Relaxed crystal structures

CaTl (Pm-3m), relaxed in r2SCAN+rVV10:
{"group": "Pm-3m", "cell": {"a": 3.83}, "sites": [["Ca", "1a", 0, 0, 0], ["Tl", "1b", 0.5, 0.5, 0.5]]}

CaGa (Cmcm), relaxed in r2SCAN+rVV10:
{"group": "Cmcm", "cell": {"a": 4.071, "b": 11.442, "c": 4.357}, "sites": [["Ca", "4c", 0, 0.1461, 0.25], ["Ga", "4c", 0, 0.4333, 0.25]]}

BaIn (Cmcm), relaxed in r2SCAN+rVV10:
{"group": "Cmcm", "cell": {"a": 4.8, "b": 13.51, "c": 5.012}, "sites": [["Ba", "4c", 0, 0.143, 0.25], ["In", "4c", 0, 0.4332, 0.25]]}

CaIn (Pm-3m), relaxed in r2SCAN+rVV10:
{"group": "Pm-3m", "cell": {"a": 3.818}, "sites": [["Ca", "1a", 0, 0, 0], ["In", "1b", 0.5, 0.5, 0.5]]}
